Relaxed crystal structures

ThCu5Sb3 (P63/mmc), relaxed in r2SCAN+rVV10:
{"group": "P6_3/mmc", "cell": {"a": 4.262, "c": 22.989}, "sites": [["Th", "2a", 0, 0, 0], ["Cu", "2b", 0, 0, 0.25], ["Cu", "4e", 0, 0, 0.1377], ["Cu", "4f", "1/3", "2/3", 0.6964], ["Sb", "2c", "1/3", "2/3", 0.25], ["Sb", "4f", "1/3", "2/3", 0.5878]]}

ThCu5Sb3 (P4/nmm), relaxed in r2SCAN+rVV10:
{"group": "P4/nmm", "origin": 2, "cell": {"a": 4.712, "c": 14.773}, "sites": [["Sb", "2a", 0.75, 0.25, 0], ["Th", "2c", 0.25, 0.25, 0.1678], ["Cu", "2c", 0.75, 0.75, 0.0727], ["Sb", "2c", 0.75, 0.75, 0.2389], ["Cu", "4f", 0.75, 0.25, 0.3228], ["Sb", "2c", 0.25, 0.25, 0.4051], ["Cu", "2c", 0.75, 0.75, 0.4177], ["Cu", "2b", 0.75, 0.25, 0.5]]}

Cu3Sb (Fm-3m), no spin, relaxed in r2SCAN+rVV10:
{"group": "Fm-3m", "cell": {"a": 6.139}, "sites": [["Sb", "4a", 0, 0, 0], ["Cu", "4b", 0.5, 0.5, 0.5], ["Cu", "8c", 0.25, 0.25, 0.25]]}

ThCu5Sb3 (P21/m), relaxed in r2SCAN+rVV10:
{"group": "P2_1/m", "cell": {"a": 4.326, "b": 4.198, "c": 19.356, "beta": 94.98}, "sites": [["Sb", "2e", 0.5419, 0.25, 0.1033], ["Sb", "2e", 0.0783, 0.75, 0.09], ["Th", "2e", 0.0946, 0.25, 0.2298], ["Sb", "2e", 0.6102, 0.75, 0.2873], ["Cu", "2e", 0.7698, 0.25, 0.3691], ["Cu", "2e", 0.1344, 0.75, 0.3682], ["Cu", "2e", 0.293, 0.25, 0.4345], ["Cu", "2e", 0.651, 0.75, 0.4334], ["Cu", "2e", 0.8216, 0.25, 0.4999]]}

ThCu5Sb3 (P21/m), relaxed in r2SCAN+rVV10:
{"group": "P2_1/m", "cell": {"a": 4.587, "b": 4.224, "c": 17.549, "beta": 88.07}, "sites": [["Sb", "2e", 0.7373, 0.75, 0.072], ["Th", "2e", 0.2323, 0.25, 0.1132], ["Sb", "2e", 0.713, 0.25, 0.2485], ["Sb", "2e", 0.198, 0.75, 0.2673], ["Cu", "2e", 0.4001, 0.25, 0.3732], ["Cu", "2e", 0.7004, 0.75, 0.3527], ["Cu", "2e", 0.8761, 0.25, 0.4345], ["Cu", "2e", 0.1785, 0.75, 0.4239], ["Cu", "2e", 0.3417, 0.25, 0.5083]]}

ThCu5Sb3 (Pm), relaxed in r2SCAN+rVV10:
{"group": "Pm", "cell": {"a": 4.399, "b": 4.248, "c": 73.609, "beta": 90.48}, "sites": [["Cu", "1a", 0.625, 0, 0], ["Cu", "1b", 0.9746, 0.5, 0.0003], ["Cu", "1a", 0.1375, 0, 0.0169], ["Cu", "1b", 0.4792, 0.5, 0.0167], ["Cu", "1a", 0.6398, 0, 0.0339], ["Cu", "1b", 0.9757, 0.5, 0.0339], ["Cu", "1a", 0.1417, 0, 0.0507], ["Cu", "1b", 0.4723, 0.5, 0.0507], ["Cu", "1a", 0.6437, 0, 0.0676], ["Cu", "1b", 0.9709, 0.5, 0.0676], ["Cu", "1a", 0.145, 0, 0.0844], ["Cu", "1b", 0.4715, 0.5, 0.0844], ["Cu", "1a", 0.6467, 0, 0.1012], ["Cu", "1b", 0.9728, 0.5, 0.1013], ["Cu", "1a", 0.1481, 0, 0.1181], ["Cu", "1b", 0.4743, 0.5, 0.1181], ["Cu", "1a", 0.6504, 0, 0.1349], ["Cu", "1b", 0.9761, 0.5, 0.135], ["Cu", "1a", 0.1521, 0, 0.1518], ["Cu", "1b", 0.4779, 0.5, 0.1518], ["Cu", "1a", 0.6538, 0, 0.1686], ["Cu", "1b", 0.9795, 0.5, 0.1687], ["Cu", "1a", 0.1556, 0, 0.1856], ["Cu", "1b", 0.4817, 0.5, 0.1855], ["Cu", "1a", 0.657, 0, 0.2024], ["Cu", "1b", 0.9829, 0.5, 0.2024], ["Cu", "1a", 0.1582, 0, 0.2192], ["Cu", "1b", 0.4846, 0.5, 0.2192], ["Cu", "1a", 0.6588, 0, 0.2361], ["Cu", "1b", 0.9857, 0.5, 0.236], ["Cu", "1a", 0.1574, 0, 0.2529], ["Cu", "1b", 0.4873, 0.5, 0.2529], ["Cu", "1a", 0.6538, 0, 0.2697], ["Cu", "1b", 0.9889, 0.5, 0.2697], ["Cu", "1a", 0.1502, 0, 0.287], ["Cu", "1b", 0.491, 0.5, 0.2867], ["Cu", "1a", 0.6547, 0, 0.3033], ["Cu", "1b", 1.0035, 0.5, 0.3036], ["Sb", "1b", 0.5156, 0.5, 0.3245], ["Th", "1a", 0.0258, 0, 0.3389], ["Sb", "1a", 0.5335, 0, 0.3722], ["Sb", "1b", 0.0377, 0.5, 0.3723], ["Sb", "1b", 0.0222, 0.5, 0.4149], ["Sb", "1a", 0.5628, 0, 0.4144], ["Sb", "1a", 0.5146, 0, 0.4567], ["Sb", "1b", 0.0684, 0.5, 0.4562], ["Sb", "1b", 0.0184, 0.5, 0.4989], ["Sb", "1a", 0.5591, 0, 0.4982], ["Sb", "1a", 0.5348, 0, 0.5406], ["Sb", "1b", 0.041, 0.5, 0.5405], ["Th", "1b", 0.5438, 0.5, 0.5743], ["Sb", "1a", 0.0455, 0, 0.5876], ["Cu", "1a", 0.5481, 0, 0.6062], ["Sb", "1b", 0.5512, 0.5, 0.6255], ["Th", "1a", 0.0531, 0, 0.6384], ["Sb", "1a", 0.5578, 0, 0.6723], ["Sb", "1b", 0.0579, 0.5, 0.6727], ["Th", "1b", 0.5628, 0.5, 0.7066], ["Sb", "1a", 0.0647, 0, 0.7201], ["Cu", "1a", 0.5673, 0, 0.7385], ["Sb", "1b", 0.5703, 0.5, 0.7579], ["Th", "1a", 0.0721, 0, 0.7708], ["Sb", "1a", 0.577, 0, 0.8048], ["Sb", "1b", 0.0772, 0.5, 0.8052], ["Th", "1b", 0.5822, 0.5, 0.8398], ["Sb", "1a", 0.0839, 0, 0.8517], ["Sb", "1b", 0.5893, 0.5, 0.8843], ["Th", "1a", 0.091, 0, 0.8962], ["Sb", "1a", 0.5957, 0, 0.9308], ["Sb", "1b", 0.0942, 0.5, 0.9312], ["Th", "1b", 0.603, 0.5, 0.9647], ["Sb", "1a", 0.1134, 0, 0.9791]]}

ThCu5Sb3 (Cmcm), relaxed in r2SCAN+rVV10:
{"group": "Cmcm", "cell": {"a": 4.23, "b": 13.844, "c": 11.533}, "sites": [["Th", "4c", 0, 0.7661, 0.25], ["Sb", "4c", 0, 0.0886, 0.25], ["Sb", "8f", 0, 0.369, 0.0827], ["Cu", "4a", 0, 0, 0], ["Cu", "8f", 0, 0.5577, 0.1246], ["Cu", "8f", 0, 0.1792, 0.0433]]}

ThCu5Sb3 (P21/m), relaxed in r2SCAN+rVV10:
{"group": "P2_1/m", "cell": {"a": 4.388, "b": 4.262, "c": 73, "beta": 90.55}, "sites": [["Sb", "2e", 0.7527, 0.75, 0.0164], ["Th", "2e", 0.2547, 0.25, 0.0285], ["Sb", "2e", 0.7603, 0.25, 0.0634], ["Sb", "2e", 0.2604, 0.75, 0.0637], ["Th", "2e", 0.766, 0.75, 0.098], ["Sb", "2e", 0.2682, 0.25, 0.1116], ["Cu", "2e", 0.7712, 0.25, 0.1303], ["Sb", "2e", 0.7746, 0.75, 0.1498], ["Th", "2e", 0.2766, 0.25, 0.1629], ["Sb", "2e", 0.7823, 0.25, 0.1969], ["Sb", "2e", 0.2822, 0.75, 0.1972], ["Th", "2e", 0.7929, 0.75, 0.231], ["Sb", "2e", 0.2996, 0.25, 0.2447], ["Cu", "2e", 0.8257, 0.25, 0.2669], ["Cu", "2e", 0.1994, 0.75, 0.2672], ["Cu", "2e", 0.3317, 0.25, 0.2834], ["Sb", "2e", 0.718, 0.75, 0.2877], ["Sb", "2e", 0.3068, 0.25, 0.3192], ["Cu", "2e", 0.6902, 0.75, 0.3233], ["Cu", "2e", 0.8268, 0.25, 0.3405], ["Cu", "2e", 0.1939, 0.75, 0.3409], ["Cu", "2e", 0.33, 0.25, 0.3581], ["Sb", "2e", 0.7136, 0.75, 0.3622], ["Sb", "2e", 0.2903, 0.25, 0.3939], ["Cu", "2e", 0.6662, 0.75, 0.398], ["Cu", "2e", 0.8098, 0.25, 0.4146], ["Cu", "2e", 0.1617, 0.75, 0.4149], ["Cu", "2e", 0.3207, 0.25, 0.4321], ["Cu", "2e", 0.662, 0.75, 0.4322], ["Cu", "2e", 0.8263, 0.25, 0.4491], ["Cu", "2e", 0.1593, 0.75, 0.4491], ["Cu", "2e", 0.3307, 0.25, 0.466], ["Cu", "2e", 0.6589, 0.75, 0.4661], ["Cu", "2e", 0.8343, 0.25, 0.483], ["Cu", "2e", 0.1604, 0.75, 0.4831], ["Cu", "2e", 0.3369, 0.25, 0.5]]}

ThCu5Sb3 (P21/m), relaxed in r2SCAN+rVV10:
{"group": "P2_1/m", "cell": {"a": 4.541, "b": 4.235, "c": 35.125, "beta": 91.5}, "sites": [["Th", "2e", 0.2266, 0.25, 0.2141], ["Th", "2e", 0.2479, 0.25, 0.6446], ["Cu", "2e", 0.1514, 0.25, 0.461], ["Cu", "2e", 0.1559, 0.25, 0.8926], ["Cu", "2e", 0.1649, 0.25, 0.9647], ["Cu", "2e", 0.1664, 0.25, 0.0345], ["Cu", "2e", 0.657, 0.25, 0.9297], ["Cu", "2e", 0.663, 0.25, -0.0001], ["Cu", "2e", 0.6711, 0.25, 0.4994], ["Cu", "2e", 0.679, 0.25, 0.0701], ["Cu", "2e", 0.705, 0.25, 0.1463], ["Cu", "2e", 0.7177, 0.25, 0.577], ["Sb", "2e", 0.2032, 0.25, 0.1122], ["Sb", "2e", 0.2156, 0.25, 0.5431], ["Sb", "2e", 0.2576, 0.25, 0.3812], ["Sb", "2e", 0.279, 0.25, 0.8119], ["Sb", "2e", 0.7388, 0.25, 0.2839], ["Sb", "2e", 0.7607, 0.25, 0.7147]]}

ThCu5Sb2 (P21/m), no spin, relaxed in r2SCAN+rVV10:
{"group": "P2_1/m", "cell": {"a": 4.345, "b": 4.232, "c": 15.311, "beta": 88.59}, "sites": [["Sb", "2e", 0.7508, 0.25, 0.0008], ["Th", "2e", 0.2315, 0.25, 0.163], ["Sb", "2e", 0.7206, 0.75, 0.2322], ["Cu", "2e", 0.84, 0.25, 0.3365], ["Cu", "2e", 0.2019, 0.75, 0.3348], ["Cu", "2e", 0.328, 0.25, 0.4182], ["Cu", "2e", 0.6853, 0.75, 0.4164], ["Cu", "2e", 0.8221, 0.25, 0.5003]]}
